Relaxed crystal structures

Ti6Nb17MoO36 (P1), relaxed in r2SCAN+U:
{"group": "P1", "cell": {"a": 7.934, "b": 7.926, "c": 14.413, "alpha": 90.09, "beta": 89.9, "gamma": 120.01}, "sites": [["Ti", "1a", 0.3333, 0.6667, 0.8932], ["Ti", "1a", 0.3329, 0.6662, 0.4403], ["Ti", "1a", -0.0043, -0.006, 0.2257], ["Ti", "1a", -0.0014, -0.0002, 0.7738], ["Ti", "1a", 0.6657, 0.3327, 0.5603], ["Ti", "1a", 0.6632, 0.3345, 0.1081], ["Mo", "1a", 0.5225, 0.6418, 0.0892], ["Nb", "1a", 0.138, 0.6863, 0.2441], ["Nb", "1a", 0.3542, 0.8814, 0.0886], ["Nb", "1a", 0.311, 0.4477, 0.2443], ["Nb", "1a", 0.1146, 0.4683, 0.0886], ["Nb", "1a", 0.5488, 0.86, 0.2436], ["Nb", "1a", 0.1953, 0.9791, 0.4221], ["Nb", "1a", 0.8036, 0.0209, 0.5779], ["Nb", "1a", 0.0202, 0.2158, 0.4223], ["Nb", "1a", 0.9779, 0.7828, 0.5777], ["Nb", "1a", 0.7827, 0.8037, 0.4222], ["Nb", "1a", 0.2158, 0.1952, 0.5779], ["Nb", "1a", 0.8608, 0.3121, 0.7562], ["Nb", "1a", 0.4691, 0.3542, 0.9118], ["Nb", "1a", 0.6868, 0.5498, 0.756], ["Nb", "1a", 0.6438, 0.1164, 0.9116], ["Nb", "1a", 0.4485, 0.1376, 0.756], ["Nb", "1a", 0.8809, 0.5285, 0.9118], ["O", "1a", 0.5122, 0.6381, 0.3395], ["O", "1a", 0.1513, 0.6924, 0.9944], ["O", "1a", 0.3611, 0.8727, 0.3394], ["O", "1a", 0.3009, 0.4582, 0.9921], ["O", "1a", 0.1267, 0.4865, 0.3397], ["O", "1a", 0.5341, 0.8438, 0.992], ["O", "1a", 0.1599, 0.9205, 0.1659], ["O", "1a", 0.5074, 0.4087, 0.1709], ["O", "1a", 0.0793, 0.2365, 0.1661], ["O", "1a", 0.5887, 0.0928, 0.1662], ["O", "1a", 0.7615, 0.8358, 0.1688], ["O", "1a", 0.9044, 0.4915, 0.1668], ["O", "1a", 0.1781, 0.9726, 0.6733], ["O", "1a", 0.8189, 0.0256, 0.3267], ["O", "1a", 0.0259, 0.2061, 0.6734], ["O", "1a", 0.9742, 0.7934, 0.3267], ["O", "1a", 0.7928, 0.8202, 0.6733], ["O", "1a", 0.2057, 0.1803, 0.327], ["O", "1a", 0.8261, 0.2556, 0.4999], ["O", "1a", 0.1726, 0.7438, 0.4999], ["O", "1a", 0.7433, 0.5704, 0.4998], ["O", "1a", 0.255, 0.4287, 0.5003], ["O", "1a", 0.4283, 0.1727, 0.4999], ["O", "1a", 0.5703, 0.8262, 0.5001], ["O", "1a", 0.8452, 0.3067, 0.0069], ["O", "1a", 0.4863, 0.3601, 0.6602], ["O", "1a", 0.6892, 0.5383, 0.0079], ["O", "1a", 0.6385, 0.1267, 0.6602], ["O", "1a", 0.458, 0.1526, 0.0076], ["O", "1a", 0.8718, 0.5124, 0.6602], ["O", "1a", 0.4915, 0.5883, 0.8327], ["O", "1a", 0.8378, 0.077, 0.8337], ["O", "1a", 0.4094, 0.9045, 0.8329], ["O", "1a", 0.9209, 0.7624, 0.8341], ["O", "1a", 0.0929, 0.5066, 0.8338], ["O", "1a", 0.236, 0.1601, 0.8338]]}

MnTi5Nb18O36 (P3), relaxed in r2SCAN+U:
{"group": "P3", "cell": {"a": 7.975, "c": 14.36}, "sites": [["Mn", "1a", 0, 0, 0], ["Ti", "1a", 0, 0, 0.4475], ["Ti", "1b", "1/3", "2/3", 0.1115], ["Ti", "1b", "1/3", "2/3", 0.6616], ["Ti", "1c", "2/3", "1/3", 0.3296], ["Ti", "1c", "2/3", "1/3", 0.7784], ["Nb", "3d", 0.0204, 0.8044, 0.6439], ["Nb", "3d", 0.1154, 0.6458, 0.3097], ["Nb", "3d", 0.1386, 0.4506, 0.4654], ["Nb", "3d", 0.2185, 0.0204, 0.8007], ["Nb", "3d", 0.4489, 0.3096, 0.9767], ["Nb", "3d", 0.4688, 0.1123, 0.1333], ["O", "3d", 0.0243, 0.8097, 0.8873], ["O", "3d", 0.0788, 0.8408, 0.3872], ["O", "3d", 0.096, 0.5921, 0.0541], ["O", "3d", 0.1278, 0.6408, 0.5605], ["O", "3d", 0.1546, 0.4614, 0.2143], ["O", "3d", 0.1727, 0.4292, 0.72], ["O", "3d", 0.2045, 0.0254, 0.5477], ["O", "3d", 0.2577, 0.0846, 0.0559], ["O", "3d", 0.4294, 0.2523, 0.7183], ["O", "3d", 0.4605, 0.3022, 0.2302], ["O", "3d", 0.4885, 0.1264, 0.8796], ["O", "3d", 0.5075, 0.0944, 0.3888]]}

NiTi5Nb18O36 (P3), relaxed in r2SCAN+U:
{"group": "P3", "cell": {"a": 7.954, "c": 14.349}, "sites": [["Ni", "1a", 0, 0, 0], ["Ti", "1a", 0, 0, 0.4558], ["Ti", "1b", "1/3", "2/3", 0.1194], ["Ti", "1b", "1/3", "2/3", 0.6697], ["Ti", "1c", "2/3", "1/3", 0.3364], ["Ti", "1c", "2/3", "1/3", 0.7874], ["Nb", "3d", 0.0211, 0.8047, 0.6524], ["Nb", "3d", 0.1151, 0.6451, 0.3174], ["Nb", "3d", 0.1384, 0.4501, 0.4734], ["Nb", "3d", 0.2196, 0.0212, 0.8094], ["Nb", "3d", 0.4466, 0.3092, 0.9852], ["Nb", "3d", 0.4633, 0.1118, 0.14], ["O", "3d", 0.0272, 0.8132, 0.8974], ["O", "3d", 0.0774, 0.8395, 0.3953], ["O", "3d", 0.0964, 0.5892, 0.0613], ["O", "3d", 0.1273, 0.6404, 0.5689], ["O", "3d", 0.1548, 0.4598, 0.2219], ["O", "3d", 0.1714, 0.4294, 0.7287], ["O", "3d", 0.2053, 0.0263, 0.556], ["O", "3d", 0.2502, 0.0833, 0.0621], ["O", "3d", 0.4294, 0.2542, 0.727], ["O", "3d", 0.4617, 0.3048, 0.2367], ["O", "3d", 0.4884, 0.1265, 0.8877], ["O", "3d", 0.5062, 0.0948, 0.3962]]}

Ga2O3 (R-3c), relaxed in r2SCAN+U:
{"group": "R-3c", "cell": {"a": 4.985, "c": 13.442}, "sites": [["Ga", "12c", 0, 0, 0.3554], ["O", "18e", 0.3036, 0, 0.25]]}

Ti6Nb17MoO36 (P1), relaxed in r2SCAN:
{"group": "P1", "cell": {"a": 7.925, "b": 7.915, "c": 14.402, "alpha": 90.07, "beta": 89.96, "gamma": 119.99}, "sites": [["Ti", "1a", 0.3333, 0.6667, 0.8932], ["Ti", "1a", 0.3322, 0.6661, 0.4413], ["Ti", "1a", -0.0055, -0.0061, 0.2257], ["Ti", "1a", -0.001, 0, 0.7745], ["Ti", "1a", 0.6653, 0.3323, 0.5606], ["Ti", "1a", 0.664, 0.3343, 0.1086], ["Mo", "1a", 0.5205, 0.6436, 0.0915], ["Nb", "1a", 0.1372, 0.6866, 0.2449], ["Nb", "1a", 0.3538, 0.8816, 0.0894], ["Nb", "1a", 0.3102, 0.4482, 0.2447], ["Nb", "1a", 0.1147, 0.4691, 0.0895], ["Nb", "1a", 0.548, 0.8599, 0.2443], ["Nb", "1a", 0.1947, 0.9785, 0.4225], ["Nb", "1a", 0.8032, 0.0208, 0.5785], ["Nb", "1a", 0.0199, 0.2159, 0.4226], ["Nb", "1a", 0.9774, 0.7822, 0.5784], ["Nb", "1a", 0.7818, 0.803, 0.4226], ["Nb", "1a", 0.2158, 0.1951, 0.5785], ["Nb", "1a", 0.8609, 0.3116, 0.7568], ["Nb", "1a", 0.4697, 0.3545, 0.9127], ["Nb", "1a", 0.687, 0.5501, 0.7565], ["Nb", "1a", 0.6443, 0.116, 0.9125], ["Nb", "1a", 0.4482, 0.1374, 0.7566], ["Nb", "1a", 0.8812, 0.529, 0.9126], ["O", "1a", 0.512, 0.6377, 0.3398], ["O", "1a", 0.152, 0.6929, 0.9949], ["O", "1a", 0.3608, 0.8728, 0.3403], ["O", "1a", 0.305, 0.4605, 0.9947], ["O", "1a", 0.126, 0.4864, 0.3405], ["O", "1a", 0.5355, 0.8427, 0.9941], ["O", "1a", 0.1591, 0.9211, 0.1662], ["O", "1a", 0.507, 0.412, 0.1688], ["O", "1a", 0.0782, 0.2365, 0.1662], ["O", "1a", 0.5885, 0.0941, 0.1673], ["O", "1a", 0.759, 0.8346, 0.1674], ["O", "1a", 0.9034, 0.4919, 0.1679], ["O", "1a", 0.1782, 0.9721, 0.6739], ["O", "1a", 0.8179, 0.0253, 0.327], ["O", "1a", 0.026, 0.2065, 0.674], ["O", "1a", 0.9727, 0.7921, 0.3274], ["O", "1a", 0.7921, 0.8199, 0.6738], ["O", "1a", 0.2053, 0.1799, 0.3274], ["O", "1a", 0.8262, 0.2565, 0.5003], ["O", "1a", 0.1715, 0.7423, 0.5009], ["O", "1a", 0.7416, 0.5694, 0.5003], ["O", "1a", 0.2556, 0.4288, 0.501], ["O", "1a", 0.4284, 0.1718, 0.5004], ["O", "1a", 0.5694, 0.8265, 0.5009], ["O", "1a", 0.8456, 0.3068, 0.0077], ["O", "1a", 0.4859, 0.3601, 0.6611], ["O", "1a", 0.6891, 0.5393, 0.0083], ["O", "1a", 0.638, 0.1258, 0.6611], ["O", "1a", 0.4574, 0.1515, 0.0077], ["O", "1a", 0.8721, 0.5122, 0.6611], ["O", "1a", 0.4917, 0.589, 0.8332], ["O", "1a", 0.8376, 0.0757, 0.8346], ["O", "1a", 0.4086, 0.9035, 0.8337], ["O", "1a", 0.9223, 0.7629, 0.8348], ["O", "1a", 0.0936, 0.5053, 0.8348], ["O", "1a", 0.2356, 0.1606, 0.8347]]}

Ti6Nb17MoO36 (P1), relaxed in r2SCANh:
{"group": "P1", "cell": {"a": 7.907, "b": 7.897, "c": 14.373, "alpha": 90.08, "beta": 89.95, "gamma": 120}, "sites": [["Ti", "1a", 0.3333, 0.6667, 0.8932], ["Ti", "1a", 0.3324, 0.6662, 0.4408], ["Ti", "1a", -0.0056, -0.0061, 0.2255], ["Ti", "1a", -0.0012, -0.0001, 0.7742], ["Ti", "1a", 0.6653, 0.3324, 0.5604], ["Ti", "1a", 0.6635, 0.3345, 0.1084], ["Mo", "1a", 0.5207, 0.6433, 0.0907], ["Nb", "1a", 0.1377, 0.6864, 0.2444], ["Nb", "1a", 0.3537, 0.8811, 0.0891], ["Nb", "1a", 0.3106, 0.4487, 0.2444], ["Nb", "1a", 0.1152, 0.4693, 0.0891], ["Nb", "1a", 0.5475, 0.8596, 0.2439], ["Nb", "1a", 0.1945, 0.9791, 0.4223], ["Nb", "1a", 0.8036, 0.0205, 0.5781], ["Nb", "1a", 0.0196, 0.2152, 0.4224], ["Nb", "1a", 0.9779, 0.7831, 0.5779], ["Nb", "1a", 0.7827, 0.8036, 0.4224], ["Nb", "1a", 0.2151, 0.1949, 0.5781], ["Nb", "1a", 0.8605, 0.3121, 0.7566], ["Nb", "1a", 0.4697, 0.3541, 0.9123], ["Nb", "1a", 0.6865, 0.5493, 0.7564], ["Nb", "1a", 0.6444, 0.1168, 0.9121], ["Nb", "1a", 0.449, 0.1378, 0.7564], ["Nb", "1a", 0.8805, 0.5286, 0.9122], ["O", "1a", 0.5122, 0.6384, 0.3396], ["O", "1a", 0.1517, 0.6923, 0.9947], ["O", "1a", 0.3603, 0.8724, 0.3399], ["O", "1a", 0.3043, 0.4605, 0.9937], ["O", "1a", 0.1266, 0.4863, 0.3401], ["O", "1a", 0.5346, 0.843, 0.9934], ["O", "1a", 0.1582, 0.9202, 0.1664], ["O", "1a", 0.5082, 0.4116, 0.1691], ["O", "1a", 0.0791, 0.2362, 0.1662], ["O", "1a", 0.5879, 0.094, 0.1666], ["O", "1a", 0.7603, 0.8358, 0.1679], ["O", "1a", 0.9034, 0.4907, 0.1672], ["O", "1a", 0.1783, 0.973, 0.6737], ["O", "1a", 0.818, 0.0248, 0.3267], ["O", "1a", 0.0253, 0.2059, 0.6737], ["O", "1a", 0.9736, 0.793, 0.3269], ["O", "1a", 0.7928, 0.8199, 0.6736], ["O", "1a", 0.205, 0.1803, 0.3272], ["O", "1a", 0.8246, 0.255, 0.5003], ["O", "1a", 0.1733, 0.744, 0.5001], ["O", "1a", 0.7434, 0.5695, 0.5003], ["O", "1a", 0.2541, 0.4291, 0.5004], ["O", "1a", 0.4286, 0.1736, 0.5004], ["O", "1a", 0.5694, 0.8249, 0.5002], ["O", "1a", 0.8456, 0.3074, 0.0074], ["O", "1a", 0.4858, 0.3595, 0.6607], ["O", "1a", 0.6885, 0.5387, 0.0082], ["O", "1a", 0.6387, 0.1266, 0.6607], ["O", "1a", 0.4581, 0.1519, 0.0076], ["O", "1a", 0.8714, 0.5125, 0.6607], ["O", "1a", 0.4902, 0.5877, 0.8332], ["O", "1a", 0.8391, 0.0773, 0.834], ["O", "1a", 0.41, 0.9036, 0.8337], ["O", "1a", 0.9206, 0.7631, 0.8342], ["O", "1a", 0.0936, 0.5073, 0.8346], ["O", "1a", 0.2354, 0.159, 0.8341]]}

CrTi5Nb18O36 (P3), relaxed in r2SCAN+U:
{"group": "P3", "cell": {"a": 7.939, "c": 14.384}, "sites": [["Cr", "1a", 0, 0, 0], ["Ti", "1a", 0, 0, 0.4606], ["Ti", "1b", "1/3", "2/3", 0.1251], ["Ti", "1b", "1/3", "2/3", 0.6748], ["Ti", "1c", "2/3", "1/3", 0.3415], ["Ti", "1c", "2/3", "1/3", 0.7949], ["Nb", "3d", 0.0208, 0.8042, 0.6566], ["Nb", "3d", 0.1148, 0.6444, 0.3223], ["Nb", "3d", 0.1388, 0.4497, 0.4782], ["Nb", "3d", 0.217, 0.0216, 0.8123], ["Nb", "3d", 0.4489, 0.31, 0.9912], ["Nb", "3d", 0.4625, 0.112, 0.1453], ["O", "3d", 0.0277, 0.8191, 0.907], ["O", "3d", 0.0759, 0.838, 0.3999], ["O", "3d", 0.0962, 0.5882, 0.067], ["O", "3d", 0.1266, 0.639, 0.5734], ["O", "3d", 0.1552, 0.4589, 0.227], ["O", "3d", 0.173, 0.4291, 0.7341], ["O", "3d", 0.2055, 0.0263, 0.5601], ["O", "3d", 0.2423, 0.0791, 0.0668], ["O", "3d", 0.429, 0.256, 0.7338], ["O", "3d", 0.4623, 0.3068, 0.2408], ["O", "3d", 0.4874, 0.1273, 0.8944], ["O", "3d", 0.5049, 0.0953, 0.4007]]}

Ti6Nb17WO36 (P1), relaxed in r2SCAN+U:
{"group": "P1", "cell": {"a": 7.936, "b": 7.924, "c": 14.411, "alpha": 90.13, "beta": 89.92, "gamma": 119.97}, "sites": [["Ti", "1a", 0.3333, 0.6667, 0.8932], ["Ti", "1a", 0.3331, 0.666, 0.4413], ["Ti", "1a", -0.0049, -0.0062, 0.2261], ["Ti", "1a", -0.0008, 0.0001, 0.7744], ["Ti", "1a", 0.6657, 0.3323, 0.5608], ["Ti", "1a", 0.6644, 0.3325, 0.109], ["W", "1a", 0.5203, 0.6425, 0.0915], ["Nb", "1a", 0.1384, 0.6866, 0.245], ["Nb", "1a", 0.354, 0.8814, 0.0897], ["Nb", "1a", 0.3105, 0.4481, 0.245], ["Nb", "1a", 0.1154, 0.4695, 0.0899], ["Nb", "1a", 0.5484, 0.8594, 0.2447], ["Nb", "1a", 0.1951, 0.9785, 0.4228], ["Nb", "1a", 0.8041, 0.0208, 0.5785], ["Nb", "1a", 0.0205, 0.2154, 0.4229], ["Nb", "1a", 0.9781, 0.7826, 0.5784], ["Nb", "1a", 0.783, 0.8032, 0.4228], ["Nb", "1a", 0.2159, 0.1949, 0.5785], ["Nb", "1a", 0.8609, 0.3121, 0.757], ["Nb", "1a", 0.4698, 0.3543, 0.9124], ["Nb", "1a", 0.6871, 0.5499, 0.7566], ["Nb", "1a", 0.6446, 0.1169, 0.9123], ["Nb", "1a", 0.449, 0.1376, 0.7566], ["Nb", "1a", 0.8807, 0.5295, 0.9128], ["O", "1a", 0.5125, 0.6378, 0.3403], ["O", "1a", 0.1527, 0.6929, 0.9949], ["O", "1a", 0.3613, 0.8724, 0.3406], ["O", "1a", 0.3055, 0.461, 0.9934], ["O", "1a", 0.1271, 0.4864, 0.3408], ["O", "1a", 0.5364, 0.8418, 0.9931], ["O", "1a", 0.1604, 0.9206, 0.1668], ["O", "1a", 0.5094, 0.4118, 0.1692], ["O", "1a", 0.0793, 0.2368, 0.1666], ["O", "1a", 0.5893, 0.0934, 0.1676], ["O", "1a", 0.7611, 0.8339, 0.1673], ["O", "1a", 0.9049, 0.4917, 0.1678], ["O", "1a", 0.1784, 0.9725, 0.6742], ["O", "1a", 0.8192, 0.0248, 0.327], ["O", "1a", 0.026, 0.2061, 0.6742], ["O", "1a", 0.9738, 0.7924, 0.3275], ["O", "1a", 0.7932, 0.8204, 0.6741], ["O", "1a", 0.2056, 0.1794, 0.3276], ["O", "1a", 0.8261, 0.2552, 0.5005], ["O", "1a", 0.1728, 0.7435, 0.501], ["O", "1a", 0.7435, 0.57, 0.5006], ["O", "1a", 0.2549, 0.4282, 0.5011], ["O", "1a", 0.4283, 0.1723, 0.5006], ["O", "1a", 0.5707, 0.826, 0.501], ["O", "1a", 0.8451, 0.3082, 0.0078], ["O", "1a", 0.4865, 0.3598, 0.661], ["O", "1a", 0.6875, 0.5416, 0.0087], ["O", "1a", 0.639, 0.1265, 0.661], ["O", "1a", 0.4587, 0.1526, 0.008], ["O", "1a", 0.8719, 0.5122, 0.6611], ["O", "1a", 0.4906, 0.5873, 0.8327], ["O", "1a", 0.8389, 0.0777, 0.8347], ["O", "1a", 0.4104, 0.9046, 0.8338], ["O", "1a", 0.9207, 0.7627, 0.8349], ["O", "1a", 0.0924, 0.5069, 0.8349], ["O", "1a", 0.2367, 0.1601, 0.8345]]}

Ti5RuNb18O36 (P1), relaxed in r2SCAN+U:
{"group": "P1", "cell": {"a": 7.917, "b": 7.929, "c": 14.438, "alpha": 90.05, "beta": 89.96, "gamma": 119.9}, "sites": [["Ru", "1a", 0.3306, 0.6602, 0.9046], ["Ti", "1a", 0.3331, 0.6661, 0.4398], ["Ti", "1a", -0.0003, -0.0002, 0.2269], ["Ti", "1a", -0.0003, -0.0001, 0.7744], ["Ti", "1a", 0.6661, 0.3344, 0.5598], ["Ti", "1a", 0.6674, 0.3327, 0.106], ["Nb", "1a", 0.5291, 0.6438, 0.0885], ["Nb", "1a", 0.1378, 0.6879, 0.2444], ["Nb", "1a", 0.3558, 0.8844, 0.0893], ["Nb", "1a", 0.3126, 0.4494, 0.2445], ["Nb", "1a", 0.1156, 0.4702, 0.0891], ["Nb", "1a", 0.5503, 0.8615, 0.2443], ["Nb", "1a", 0.1954, 0.9785, 0.4225], ["Nb", "1a", 0.8034, 0.022, 0.5776], ["Nb", "1a", 0.0214, 0.217, 0.4224], ["Nb", "1a", 0.9783, 0.7825, 0.5778], ["Nb", "1a", 0.7832, 0.8051, 0.4224], ["Nb", "1a", 0.2173, 0.1959, 0.5778], ["Nb", "1a", 0.8686, 0.3152, 0.7548], ["Nb", "1a", 0.4719, 0.3552, 0.9099], ["Nb", "1a", 0.6836, 0.5556, 0.7547], ["Nb", "1a", 0.643, 0.1147, 0.9094], ["Nb", "1a", 0.4469, 0.1316, 0.7554], ["Nb", "1a", 0.8858, 0.5286, 0.91], ["O", "1a", 0.513, 0.6393, 0.3401], ["O", "1a", 0.1471, 0.6982, 0.9963], ["O", "1a", 0.3604, 0.8726, 0.34], ["O", "1a", 0.3014, 0.4413, 0.9986], ["O", "1a", 0.1272, 0.4875, 0.3401], ["O", "1a", 0.5512, 0.8519, 0.9964], ["O", "1a", 0.1622, 0.9242, 0.1674], ["O", "1a", 0.5069, 0.4098, 0.1671], ["O", "1a", 0.0752, 0.2378, 0.1681], ["O", "1a", 0.5903, 0.0954, 0.1669], ["O", "1a", 0.7624, 0.8369, 0.1674], ["O", "1a", 0.9042, 0.4937, 0.1673], ["O", "1a", 0.1793, 0.9727, 0.6729], ["O", "1a", 0.8203, 0.0271, 0.3271], ["O", "1a", 0.0267, 0.2069, 0.6728], ["O", "1a", 0.9731, 0.7938, 0.3271], ["O", "1a", 0.7926, 0.8213, 0.6728], ["O", "1a", 0.2067, 0.1792, 0.3272], ["O", "1a", 0.8273, 0.2567, 0.4999], ["O", "1a", 0.1723, 0.7433, 0.5002], ["O", "1a", 0.7434, 0.5718, 0.4997], ["O", "1a", 0.2565, 0.4289, 0.5002], ["O", "1a", 0.4287, 0.1725, 0.4996], ["O", "1a", 0.5706, 0.8278, 0.5001], ["O", "1a", 0.8475, 0.3069, 0.0064], ["O", "1a", 0.4877, 0.361, 0.6592], ["O", "1a", 0.6949, 0.54, 0.0057], ["O", "1a", 0.6391, 0.1285, 0.6595], ["O", "1a", 0.4616, 0.1547, 0.0064], ["O", "1a", 0.8709, 0.5124, 0.6595], ["O", "1a", 0.5012, 0.5927, 0.8316], ["O", "1a", 0.8382, 0.0746, 0.8327], ["O", "1a", 0.4117, 0.9107, 0.8348], ["O", "1a", 0.9253, 0.7622, 0.8323], ["O", "1a", 0.089, 0.4946, 0.8312], ["O", "1a", 0.2375, 0.1622, 0.8325]]}

CuTi5Nb18O36 (P1), relaxed in r2SCAN+U:
{"group": "P1", "cell": {"a": 7.986, "b": 7.932, "c": 14.346, "alpha": 90.32, "beta": 89.78, "gamma": 119.94}, "sites": [["Cu", "1a", 0.3344, 0.6527, 0.8304], ["Ti", "1a", 0.3346, 0.6674, 0.4397], ["Ti", "1a", -0.0008, -0.0022, 0.2254], ["Ti", "1a", -0.0005, -0.0003, 0.7757], ["Ti", "1a", 0.6644, 0.3311, 0.5593], ["Ti", "1a", 0.6701, 0.3332, 0.1121], ["Nb", "1a", 0.5318, 0.6459, 0.0834], ["Nb", "1a", 0.1414, 0.6888, 0.2433], ["Nb", "1a", 0.3558, 0.8839, 0.0851], ["Nb", "1a", 0.3125, 0.4489, 0.2428], ["Nb", "1a", 0.1165, 0.467, 0.0846], ["Nb", "1a", 0.5505, 0.8603, 0.2431], ["Nb", "1a", 0.195, 0.9793, 0.422], ["Nb", "1a", 0.8034, 0.0206, 0.5777], ["Nb", "1a", 0.0206, 0.2162, 0.4221], ["Nb", "1a", 0.9797, 0.7828, 0.5774], ["Nb", "1a", 0.7842, 0.8032, 0.4218], ["Nb", "1a", 0.2154, 0.1975, 0.5783], ["Nb", "1a", 0.8526, 0.3046, 0.7568], ["Nb", "1a", 0.4641, 0.3585, 0.9146], ["Nb", "1a", 0.6943, 0.5536, 0.7543], ["Nb", "1a", 0.6363, 0.1032, 0.9131], ["Nb", "1a", 0.4465, 0.14, 0.7569], ["Nb", "1a", 0.9014, 0.5392, 0.9167], ["O", "1a", 0.5125, 0.6387, 0.339], ["O", "1a", 0.1403, 0.6953, 1.0024], ["O", "1a", 0.3616, 0.8729, 0.3395], ["O", "1a", 0.3033, 0.4382, 1.0026], ["O", "1a", 0.1299, 0.4879, 0.3393], ["O", "1a", 0.5564, 0.8608, 1.0018], ["O", "1a", 0.1641, 0.9248, 0.1677], ["O", "1a", 0.5106, 0.4129, 0.1684], ["O", "1a", 0.0753, 0.2359, 0.1675], ["O", "1a", 0.5881, 0.0961, 0.1697], ["O", "1a", 0.7622, 0.8354, 0.1671], ["O", "1a", 0.9068, 0.4912, 0.1696], ["O", "1a", 0.1777, 0.976, 0.6742], ["O", "1a", 0.8202, 0.0242, 0.3267], ["O", "1a", 0.0217, 0.2057, 0.6744], ["O", "1a", 0.9754, 0.7928, 0.3266], ["O", "1a", 0.7951, 0.8204, 0.674], ["O", "1a", 0.2048, 0.1795, 0.3267], ["O", "1a", 0.8241, 0.2529, 0.4988], ["O", "1a", 0.1754, 0.7463, 0.5003], ["O", "1a", 0.7468, 0.571, 0.4994], ["O", "1a", 0.253, 0.4296, 0.5007], ["O", "1a", 0.4266, 0.1749, 0.4996], ["O", "1a", 0.5718, 0.8247, 0.5002], ["O", "1a", 0.8438, 0.3033, 0.0082], ["O", "1a", 0.4897, 0.3668, 0.6591], ["O", "1a", 0.7011, 0.5428, 0.0065], ["O", "1a", 0.6333, 0.1251, 0.658], ["O", "1a", 0.463, 0.1594, 0.0079], ["O", "1a", 0.8738, 0.5099, 0.6588], ["O", "1a", 0.5285, 0.5954, 0.8388], ["O", "1a", 0.8333, 0.0709, 0.8351], ["O", "1a", 0.4205, 0.9206, 0.8306], ["O", "1a", 0.9331, 0.7658, 0.8357], ["O", "1a", 0.0712, 0.4981, 0.8315], ["O", "1a", 0.2363, 0.1701, 0.8347]]}

FeTi5Nb18O36 (P3), relaxed in r2SCAN+U:
{"group": "P3", "cell": {"a": 7.95, "c": 14.372}, "sites": [["Fe", "1a", 0, 0, 0], ["Ti", "1a", 0, 0, 0.4501], ["Ti", "1b", "1/3", "2/3", 0.1154], ["Ti", "1b", "1/3", "2/3", 0.6641], ["Ti", "1c", "2/3", "1/3", 0.3308], ["Ti", "1c", "2/3", "1/3", 0.782], ["Nb", "3d", 0.0216, 0.805, 0.6465], ["Nb", "3d", 0.1157, 0.6452, 0.3123], ["Nb", "3d", 0.1379, 0.4502, 0.468], ["Nb", "3d", 0.2188, 0.0215, 0.8029], ["Nb", "3d", 0.447, 0.3101, 0.979], ["Nb", "3d", 0.4704, 0.1158, 0.1345], ["O", "3d", 0.0273, 0.8172, 0.8941], ["O", "3d", 0.0776, 0.8399, 0.3901], ["O", "3d", 0.0959, 0.5905, 0.0563], ["O", "3d", 0.1276, 0.6405, 0.5637], ["O", "3d", 0.1544, 0.461, 0.2169], ["O", "3d", 0.1718, 0.4292, 0.7237], ["O", "3d", 0.2058, 0.0268, 0.5507], ["O", "3d", 0.2467, 0.0829, 0.0574], ["O", "3d", 0.4291, 0.2553, 0.7223], ["O", "3d", 0.4606, 0.3055, 0.2313], ["O", "3d", 0.4885, 0.127, 0.8826], ["O", "3d", 0.5067, 0.0953, 0.3911]]}
